Relaxed structures: I4/mcm Ta5Si3(110) on P3221 SiO2(01-11)

1 cell of Ta5Si3(110) on 1 of SiO2(01-11), with [001] along [2-1-10]; the film is strained by −2.6% and −4.1% in the plane and +2.0% along its normal. The learned potential PET-MAD placed the film on the substrate, for up to three pairs of terminations. DFT then relaxed up to 6 Å on each side of the interface, with the rest of the substrate held and the rest of the film rigid, and the same atoms of each slab alone.

The interface (36 O, 30 Si and 20 Ta atoms), relaxed in r2SCAN+rVV10:
86
Lattice="4.874 0 0 2.437 6.8404 0 0 0 48" pbc="T T F"
O 3.545 5.478 7.382
O 1.808 3.472 8.181
Si 2.731 4.816 8.497
O 4.761 1.616 8.647
Si 1.31 2.265 9.067
O 2.303 0.99 9.195
O 6.52 5.864 9.285
Si 3.807 0.562 9.352
O 3.58 4.306 9.854
O 1.1 2.708 10.627
O 4.152 0.84 11.298
Si 3.594 4.703 11.386
O 4.586 5.973 11.669
Si 5.047 2.236 11.82
O 2.179 5.136 12.021
O 4.017 3.386 12.248
Si 6.034 6.329 12.24
O 1.107 1.922 13.075
O 5.981 6.646 13.816
Si 1.132 2.183 14.671
O 4.112 5.115 14.819
O 2.092 3.445 14.991
Si 5.047 6.402 15.106
O 4.529 2.519 15.221
O 1.675 0.849 15.393
Si 3.569 3.78 15.542
O 5.981 6.158 16.397
O 3.544 4.042 17.137
Si 6.006 6.419 17.992
O 1.675 2.51 18.14
O 4.529 0.84 18.313
Si 2.61 3.797 18.428
O 4.529 6.755 18.543
O 6.549 5.085 18.715
Si 1.132 1.176 18.863
O 3.544 3.553 19.718
O 1.107 1.437 20.459
Si 3.796 4.066 21.224
O 4.851 5.296 21.166
Si 5.235 1.463 21.89
O 2.411 4.51 21.903
O 4.217 0.216 21.987
O 4.408 2.833 22.06
Si 6.092 5.561 22.176
O 1.466 1.409 23.096
O 5.494 5.277 23.627
Si 1.237 1.32 24.694
O 4.581 1.668 25.029
Si 4.962 5.379 25.137
O 3.98 6.68 25.258
O 4.066 4.11 25.523
O 2.172 2.219 25.734
O 6.266 5.645 26.031
Si 3.825 2.62 26.187
Ta 1.694 1.226 27.752
Ta 6.555 6.292 27.807
Si 1.683 3.784 28.668
Ta 4.14 2.365 28.775
Ta 4.112 5.186 28.995
Si 0.483 0.392 29.932
Si 2.91 0.389 29.923
Ta 1.711 2.409 30.927
Ta 6.566 5.208 30.952
Si 4.141 3.772 31.146
Ta 4.134 1.33 32.039
Ta 4.138 6.244 32.048
Si 1.7 1.528 33.511
Ta 2.923 3.796 33.51
Ta 5.351 3.796 33.511
Si 6.574 6.064 33.511
Ta 4.136 1.342 34.982
Ta 4.136 6.25 34.983
Si 4.135 3.796 35.87
Ta 1.7 2.395 36.039
Ta 6.572 5.199 36.039
Si 0.479 0.376 37.113
Si 2.916 0.377 37.112
Ta 4.137 2.412 38.067
Ta 4.135 5.183 38.066
Si 1.698 3.799 38.258
Ta 1.702 1.351 39.263
Ta 6.573 6.245 39.266
Ta 2.917 3.796 40.526
Ta 5.351 3.797 40.522
Si 4.135 1.529 40.683
Si 4.133 6.065 40.685

The strained slab of I4/mcm Ta5Si3(110) alone (12 Si and 20 Ta atoms), relaxed in r2SCAN+rVV10:
32
Lattice="4.874 0 0 2.437 6.8404 0 0 0 25.92" pbc="T T F"
Ta 1.699 1.163 6.548
Ta 6.577 6.417 6.548
Si 1.701 3.79 7.122
Ta 4.145 2.368 7.584
Ta 4.131 5.213 7.585
Si 0.482 0.37 8.633
Si 2.919 0.37 8.628
Ta 1.713 2.415 9.546
Ta 6.563 5.165 9.546
Si 4.138 3.79 9.808
Ta 4.138 1.333 10.694
Ta 4.138 6.247 10.694
Si 1.701 1.522 12.17
Ta 2.924 3.79 12.169
Ta 5.352 3.79 12.17
Si 6.575 6.058 12.17
Ta 4.137 1.337 13.641
Ta 4.137 6.244 13.642
Si 4.136 3.791 14.529
Ta 1.701 2.39 14.698
Ta 6.573 5.193 14.699
Si 0.48 0.371 15.772
Si 2.917 0.372 15.771
Ta 4.138 2.406 16.726
Ta 4.136 5.177 16.725
Si 1.699 3.794 16.917
Ta 1.703 1.345 17.921
Ta 6.574 6.24 17.925
Ta 2.918 3.791 19.185
Ta 5.352 3.792 19.181
Si 4.136 1.523 19.342
Si 4.134 6.06 19.344

The interface (36 O, 30 Si and 20 Ta atoms), relaxed in r2SCAN+rVV10:
86
Lattice="4.874 0 0 2.437 6.8404 0 0 0 48" pbc="T T F"
O 3.545 5.478 7.169
O 1.808 3.472 7.968
Si 2.731 4.816 8.283
O 4.761 1.616 8.433
Si 1.31 2.265 8.853
O 2.303 0.99 8.982
Si 3.807 0.562 9.138
O 6.52 5.864 9.072
O 3.58 4.306 9.641
O 1.1 2.708 10.414
O 4.152 0.84 11.084
Si 3.594 4.703 11.172
O 4.586 5.973 11.456
Si 5.047 2.236 11.606
O 2.179 5.136 11.807
O 4.017 3.386 12.035
Si 6.034 6.329 12.026
O 1.107 1.922 12.862
O 5.981 6.646 13.602
Si 1.132 2.183 14.457
O 4.112 5.115 14.605
O 2.092 3.445 14.778
Si 5.047 6.402 14.893
O 4.529 2.519 15.008
O 1.675 0.849 15.18
Si 3.569 3.78 15.328
O 5.981 6.158 16.183
O 3.544 4.042 16.924
Si 6.006 6.419 17.779
O 1.675 2.51 17.927
O 4.529 0.84 18.099
Si 2.61 3.797 18.214
O 4.529 6.755 18.329
O 6.549 5.085 18.501
Si 1.132 1.176 18.65
O 3.544 3.553 19.505
O 1.107 1.437 20.245
Si 3.567 3.885 21.072
O 4.128 0 21.342
O 4.494 5.189 21.334
O 2.052 4.197 21.495
Si 5.075 1.293 21.598
O 4.137 2.59 21.821
Si 5.989 5.444 21.897
O 1.059 1.178 22.965
O 5.974 5.467 23.491
Si 1.182 1.13 24.591
O 4.329 3.82 24.84
Si 5.11 5.235 24.817
O 4.08 6.466 24.949
O 2.218 2.262 25.124
O 4.606 1.265 25.384
Si 3.694 2.651 25.873
O 6.236 5.365 25.993
Ta 4.076 0.102 27.523
Ta 1.581 4.208 27.654
Si 3.961 5.571 27.868
Ta 4.003 3.047 28.491
Ta 1.648 1.148 28.702
Si 4.061 0.975 30.03
Si 1.577 3.268 30.112
Ta 5.243 5.55 30.136
Ta 2.812 5.533 30.18
Ta 1.592 1.135 31.58
Ta 4.019 3.053 31.584
Si 4.043 5.512 32.503
Ta 4.025 0.072 32.64
Ta 1.596 4.109 32.652
Si 2.808 2.089 33.706
Si 5.245 2.089 33.706
Ta 1.589 0.06 34.749
Ta 4.027 4.117 34.75
Si 6.464 5.508 34.929
Ta 4.027 1.122 35.808
Ta 1.59 3.056 35.808
Si 1.589 0.933 37.271
Si 4.024 3.244 37.273
Ta 2.799 5.508 37.289
Ta 5.255 5.507 37.289
Ta 4.031 1.119 38.732
Ta 1.593 3.057 38.731
Ta 1.594 0.077 39.763
Ta 4.031 4.099 39.765
Si 6.469 5.508 39.76
Si 2.812 2.087 40.912
Si 5.247 2.089 40.914

The strained slab of I4/mcm Ta5Si3(110) alone (12 Si and 20 Ta atoms), relaxed in r2SCAN+rVV10:
32
Lattice="4.874 0 0 2.437 6.8404 0 0 0 26.88" pbc="T T F"
Ta 4.034 0.06 6.844
Ta 1.593 4.02 6.844
Si 4.032 5.46 6.787
Ta 1.602 1.094 7.811
Ta 4.025 2.986 7.811
Si 4.032 0.888 9.285
Si 1.595 3.192 9.285
Ta 2.821 5.463 9.262
Ta 5.243 5.458 9.262
Ta 1.597 1.071 10.742
Ta 4.03 3.01 10.742
Si 4.032 5.46 11.633
Ta 4.022 0.019 11.816
Ta 1.604 4.061 11.816
Si 2.813 2.041 12.861
Si 5.25 2.04 12.861
Ta 1.594 0.012 13.904
Ta 4.032 4.069 13.906
Si 6.469 5.46 14.084
Ta 4.032 1.073 14.964
Ta 1.595 3.007 14.963
Si 1.594 0.884 16.427
Si 4.029 3.196 16.428
Ta 2.804 5.46 16.445
Ta 5.26 5.459 16.444
Ta 4.036 1.07 17.888
Ta 1.598 3.009 17.886
Ta 1.599 0.029 18.918
Ta 4.037 4.051 18.92
Si 6.474 5.459 18.915
Si 2.817 2.038 20.068
Si 5.253 2.04 20.069

The interface (36 O, 30 Si and 20 Ta atoms), relaxed in r2SCAN+rVV10:
86
Lattice="4.874 0 0 2.437 6.8404 0 0 0 48" pbc="T T F"
O 3.545 5.478 7.341
O 1.808 3.472 8.14
Si 2.731 4.816 8.455
O 4.761 1.616 8.605
Si 1.31 2.265 9.025
O 2.303 0.99 9.153
O 6.52 5.864 9.244
Si 3.807 0.562 9.31
O 3.58 4.306 9.813
O 1.1 2.708 10.586
O 4.152 0.84 11.256
Si 3.594 4.703 11.344
O 4.586 5.973 11.628
Si 5.047 2.236 11.778
O 2.179 5.136 11.979
O 4.017 3.386 12.207
Si 6.034 6.329 12.198
O 1.107 1.922 13.033
O 5.981 6.646 13.774
Si 1.132 2.183 14.629
O 4.112 5.115 14.777
O 2.092 3.445 14.949
Si 5.047 6.402 15.064
O 4.529 2.519 15.179
O 1.675 0.849 15.352
Si 3.569 3.78 15.5
O 5.981 6.158 16.355
O 3.544 4.042 17.095
Si 6.006 6.419 17.95
O 1.675 2.51 18.099
O 4.529 0.84 18.271
Si 2.61 3.797 18.386
O 4.529 6.755 18.501
O 6.549 5.085 18.673
Si 1.132 1.176 18.822
O 3.544 3.553 19.676
O 1.107 1.437 20.417
Si 3.584 3.782 21.298
O 6.533 6.683 21.505
Si 5.048 1.13 21.693
O 4.561 5.001 21.716
O 2.119 4.123 21.875
O 4.12 2.42 21.971
Si 6.03 5.358 22.296
O 1.225 0.835 22.872
O 6.046 5.605 23.908
Si 1.288 1.37 24.384
O 2.241 2.681 24.445
O 4.653 1.78 24.782
O 4.147 4.386 25.201
O 1.865 0.172 25.306
Si 5.181 5.64 25.303
Si 3.582 2.876 25.36
O 6.052 5.625 26.704
Si 2.802 2.313 27.469
Si 5.187 2.25 27.574
Ta 6.362 4.331 28.441
Ta 3.925 0.209 28.521
Si 3.842 5.676 28.744
Ta 1.548 1.261 29.566
Ta 3.945 3.263 29.612
Si 3.939 1.132 31.03
Si 1.515 3.405 31.015
Ta 2.712 5.684 31.105
Ta 5.143 5.695 31.066
Ta 1.494 1.315 32.548
Ta 3.924 3.226 32.542
Si 3.929 5.69 33.425
Ta 3.93 0.242 33.604
Ta 6.367 4.298 33.603
Si 2.712 2.27 34.648
Si 5.149 2.27 34.648
Ta 1.493 0.242 35.691
Ta 3.931 4.298 35.693
Si 6.365 5.691 35.874
Ta 3.93 1.306 36.763
Ta 1.494 3.235 36.764
Si 1.491 1.106 38.203
Si 3.927 3.434 38.203
Ta 2.704 5.69 38.242
Ta 5.158 5.689 38.242
Ta 3.932 1.319 39.672
Ta 1.494 3.22 39.673
Ta 1.495 0.247 40.632
Ta 3.931 4.297 40.634
Si 6.371 5.689 40.706

The strained slab of I4/mcm Ta5Si3(110) alone (12 Si and 20 Ta atoms), relaxed in r2SCAN+rVV10:
32
Lattice="4.874 0 0 2.437 6.8404 0 0 0 26.88" pbc="T T F"
Si 2.684 2.262 6.819
Si 5.121 2.262 6.823
Ta 3.9 0.24 7.954
Ta 6.341 4.284 7.953
Si 3.902 5.682 7.966
Ta 1.47 1.27 8.945
Ta 3.897 3.253 8.945
Si 3.899 1.13 10.412
Si 1.468 3.394 10.411
Ta 2.687 5.684 10.441
Ta 5.118 5.68 10.441
Ta 1.472 1.3 11.912
Ta 3.896 3.224 11.911
Si 3.901 5.682 12.792
Ta 3.902 0.234 12.971
Ta 6.339 4.29 12.969
Si 2.684 2.263 14.015
Si 5.121 2.262 14.015
Ta 1.465 0.234 15.058
Ta 3.903 4.291 15.059
Si 6.337 5.683 15.241
Ta 3.902 1.298 16.13
Ta 1.466 3.227 16.13
Si 1.463 1.098 17.57
Si 3.899 3.426 17.569
Ta 2.676 5.682 17.608
Ta 5.13 5.681 17.609
Ta 3.904 1.312 19.038
Ta 1.466 3.213 19.04
Ta 1.467 0.239 19.999
Ta 3.903 4.289 20.001
Si 6.343 5.681 20.073
